Relaxed structures from a DFT study of one impact of a neutral 25 eV Ar atom on a free sheet of graphene; incident along the normal, on a line that passes 1.10 Å from C at the top and 1.11 Å from C at the top

They can include metastable forms, forms that only their symmetry keeps from distorting, and reference structures, such as a clean host or a free molecule. Many lattices were held, and may come from another functional. Learned potentials proposed many of the starting structures, and made any amorphous part.

A slab (150 C atoms), relaxed in r2SCAN:
150
Lattice="-18.4104 -10.6292 0 0 -21.2585 0 0 0 14" pbc="T T F"
C -17.183 -29.762 2.001
C -17.183 -28.345 2.002
C -14.728 -28.345 2.002
C -15.956 -27.636 2.001
C -13.501 -27.636 2.001
C -15.955 -26.219 2.002
C -13.501 -26.219 2.002
C -11.046 -26.219 2.002
C -17.183 -25.51 2.001
C -14.728 -25.51 2.001
C -12.274 -25.51 2.001
C -9.819 -25.51 2.001
C -17.183 -24.093 2.002
C -14.728 -24.093 2.002
C -12.273 -24.093 2.002
C -9.819 -24.093 2.002
C -7.364 -24.093 2.002
C -15.956 -23.384 2.001
C -13.501 -23.384 2.001
C -11.046 -23.384 2.001
C -8.591 -23.384 2.001
C -6.137 -23.384 2.001
C -15.955 -21.967 2.002
C -13.501 -21.967 2.002
C -11.046 -21.967 2.002
C -8.591 -21.967 2.002
C -6.136 -21.967 2.002
C -3.682 -21.967 2.002
C -17.183 -21.259 2.001
C -14.728 -21.259 2.001
C -12.274 -21.259 2.001
C -9.819 -21.259 2.001
C -7.364 -21.258 2.001
C -4.909 -21.258 2.001
C -2.455 -21.258 2.001
C -17.183 -19.842 2.002
C -14.728 -19.842 2.002
C -12.273 -19.842 2.002
C -9.819 -19.842 2.002
C -7.364 -19.842 2.002
C -4.909 -19.842 2.002
C -2.454 -19.842 2.002
C 0 -19.842 2.002
C -15.956 -19.133 2.001
C -13.501 -19.133 2.001
C -11.046 -19.133 2.001
C -8.591 -19.133 2.001
C -6.137 -19.133 2.001
C -3.682 -19.133 2.001
C -1.227 -19.133 2.001
C -15.955 -17.716 2.002
C -13.501 -17.716 2.002
C -11.046 -17.716 2.002
C -8.591 -17.716 2.002
C -6.136 -17.716 2.002
C -3.682 -17.716 2.002
C -1.227 -17.716 2.002
C -17.183 -17.007 2.001
C -14.728 -17.007 2.001
C -12.274 -17.007 2.001
C -9.819 -17.007 2.001
C -7.364 -17.007 2.001
C -4.909 -17.007 2.001
C -2.455 -17.007 2.001
C 0 -17.007 2.001
C -17.183 -15.59 2.002
C -14.728 -15.59 2.002
C -12.273 -15.59 2.002
C -9.819 -15.59 2.002
C -7.364 -15.59 2.002
C -4.909 -15.59 2.002
C -2.454 -15.59 2.002
C 0 -15.59 2.002
C -15.956 -14.881 2.001
C -13.501 -14.881 2.001
C -11.046 -14.881 2.001
C -8.591 -14.881 2.001
C -6.137 -14.881 2.001
C -3.682 -14.881 2.001
C -1.227 -14.881 2.001
C -15.955 -13.464 2.002
C -13.501 -13.464 2.002
C -11.046 -13.464 2.002
C -8.591 -13.464 2.002
C -6.136 -13.464 2.002
C -3.682 -13.464 2.002
C -1.227 -13.464 2.002
C -17.183 -12.755 2.001
C -14.728 -12.755 2.001
C -12.274 -12.755 2.001
C -9.819 -12.755 2.001
C -7.364 -12.755 2.001
C -4.909 -12.755 2.001
C -2.455 -12.755 2.001
C 0 -12.755 2.001
C -17.183 -11.338 2.002
C -14.728 -11.338 2.002
C -12.273 -11.338 2.002
C -9.819 -11.338 2.002
C -7.364 -11.338 2.002
C -4.909 -11.338 2.002
C -2.454 -11.338 2.002
C 0 -11.338 2.002
C -15.956 -10.629 2.001
C -13.501 -10.629 2.001
C -11.046 -10.629 2.001
C -8.592 -10.629 2.001
C -6.137 -10.629 2.001
C -3.682 -10.629 2.001
C -1.227 -10.629 2.001
C -15.955 -9.212 2.002
C -13.501 -9.212 2.002
C -11.046 -9.212 2.002
C -8.591 -9.212 2.002
C -6.136 -9.212 2.002
C -3.682 -9.212 2.002
C -1.227 -9.212 2.002
C -14.728 -8.503 2.001
C -12.274 -8.503 2.001
C -9.819 -8.503 2.001
C -7.364 -8.503 2.001
C -4.909 -8.503 2.001
C -2.455 -8.503 2.001
C 0 -8.503 2.001
C -12.273 -7.086 2.002
C -9.819 -7.086 2.002
C -7.364 -7.086 2.002
C -4.909 -7.086 2.002
C -2.455 -7.086 2.002
C 0 -7.086 2.002
C -11.046 -6.378 2.001
C -8.591 -6.377 2.001
C -6.137 -6.378 2.001
C -3.682 -6.378 2.001
C -1.227 -6.378 2.001
C -8.591 -4.961 2.002
C -6.136 -4.961 2.002
C -3.682 -4.961 2.002
C -1.227 -4.961 2.002
C -7.364 -4.252 2.001
C -4.909 -4.252 2.001
C -2.455 -4.252 2.001
C 0 -4.252 2.001
C -4.909 -2.835 2.002
C -2.454 -2.835 2.002
C 0 -2.835 2.002
C -3.682 -2.126 2.001
C -1.227 -2.126 2.001
C -1.227 -0.709 2.002
C 0 0 2.001
